Computed properties of Y2LuScS6 (C2/m)

This crystal was derived from YLuS3 (Cmcm; itself a constructed crystal) by replacing 50% of the Lu by Sc in an ordered pattern.

How was it computed?
We optimised the atoms and lattice with plane-wave r2SCAN in VASP, keeping the symmetry. We then ran the hybrid HSE06 (VASP) on the result. For comparison we relaxed it with PBEsol (VASP).

Computing times, on virtual CPUs of a shared Intel Xeon server
Method | k-points | One run
r2SCAN (VASP) | 7×7×3 | not given
PBEsol (VASP) | 7×7×3 | not given
SCAN (GPAW) | 7×7×3 | 7.8 min on 8 CPUs
HSE06 (VASP) | 4×4×2 | not given
One run is the wall time to compute the 10-atom cell from scratch, at fixed geometry with those k-points, plus any analysis of its bands, orbitals and charges, which differs between methods.

The formation energy's elemental references include the S8 molecule. Optical values are for the mean permittivity over polarisations, from direct transitions, broadened by 0.1 eV or more, and lack excitons, local fields and phonons. They have a k-mesh of their own (10×10×4), which can leave them a few per cent off. For HSE06 they come from the transitions of r2SCAN, all moved by the difference between the direct gaps, which can jump by a few tenths of an eV where that gap changes its k-point or its bands. The onset of absorption is not the band gap. In tests on known crystals, it was typically 23% too low in PBEsol and 8% too low in r2SCAN, but 9% too high with the hybrid HSE06. In tests on transparent crystals, the index at 589 nm was typically 11% too high in PBEsol and 6% too high in r2SCAN, and 3 or 4% off with the hybrid HSE06.

Where are the atoms?
data_Y2LuScS6
_symmetry_space_group_name_H-M 'C2/m'
_symmetry_Int_Tables_number 12
_cell_length_a 12.228
_cell_length_b 3.739
_cell_length_c 9.415
_cell_angle_alpha 90
_cell_angle_beta 92.78
_cell_angle_gamma 90
loop_
_atom_site_label
_atom_site_fract_x
_atom_site_fract_y
_atom_site_fract_z
S1 0.0899 0 0.2483
S2 0.3567 0 0.4172
S3 0.3599 0 0.0555
Y1 0.7491 0 0.2327
Sc1 0 0 0
Lu1 0 0 0.5

What does the calculation predict?
Band gap (eV): r2SCAN gives 1.00, HSE06 gives 1.53, PBEsol gives 0.47
Formation energy (eV/atom): r2SCAN gives −2.345, PBEsol gives −2.089
Volume per atom (Å³): r2SCAN gives 21.50, PBEsol gives 20.68
Onset of strong absorption (10 per μm), in eV: r2SCAN gives 2.96, HSE06 gives 3.47, PBEsol gives 2.49
Reflectance at 589 nm (%): r2SCAN gives 25.8, HSE06 gives 22.6, PBEsol gives 29.2

In r2SCAN the gap is indirect; the valence edge is mainly S p; the conduction edge is mainly Sc d and Y d.

What is known of its stability?
At 0 K, the machine-learned potential PET-OMat-S finds no imaginary vibration in a supercell of 40 atoms.